Computed properties of Hf2HgC (Cmcm)

This crystal was built from Hf2ZnC (Cmcm; itself a constructed crystal) by replacing Zn by Hg.

Method
The geometry is from r2SCAN (VASP, 520 eV cutoff) under symmetry constraints. Values from PBEsol (VASP) and the machine-learned potential PET-OMAD-S follow a separate relaxation.

Computing times, on virtual CPUs of a shared AMD EPYC server
Method | k-points | One run
r2SCAN (VASP) | 11×8×11 | not given
r2SCAN (GPAW) | 11×8×11 | 15 min on 8 CPUs
PBEsol (VASP) | 11×8×11 | not given
PET-OMAD-S | n/a | under 1 s on 1 CPU
One run is the wall time to compute the 8-atom cell from scratch, at fixed geometry with those k-points, plus any analysis of its bands, orbitals and charges, which differs between methods.

The formation energy's elemental references include diamond-cubic C. The density of states is a broadened average over interpolated bands, and can be 20% or more from the value at the Fermi level itself.

Properties
Property | Method and value
Formation energy (eV/atom) | r2SCAN gives −0.750, PBEsol gives −0.727, PET-OMAD-S gives −0.697
Volume per atom (Å³) | r2SCAN gives 16.85, PBEsol gives 16.50, PET-OMAD-S gives 16.53
Bulk modulus (GPa) | PET-OMAD-S gives 134
Density of states at E_F (states/eV per atom) | r2SCAN gives 0.26, PBEsol gives 0.30

It has no band gap in r2SCAN, and the states at the Fermi level are mainly Hf d.

Stability
At 0 K, PET-OMAD-S finds no imaginary vibration in a supercell of 64 atoms.

Structure
The crystal is orthorhombic (Cmcm). Its primitive cell in fractional coordinates:
a, b, c = 3.267, 4.595, 9.125 Å; α, β, γ = 90°, 79.69°, 90°
C 0.6991 0.75 0.6018
C 0.3009 0.25 0.3982
Hg 0.4528 0.75 0.0944
Hg 0.5472 0.25 0.9056
Hf 0.1154 0.75 0.7692
Hf 0.8846 0.25 0.2308
Hf 0.2876 0.75 0.4248
Hf 0.7124 0.25 0.5752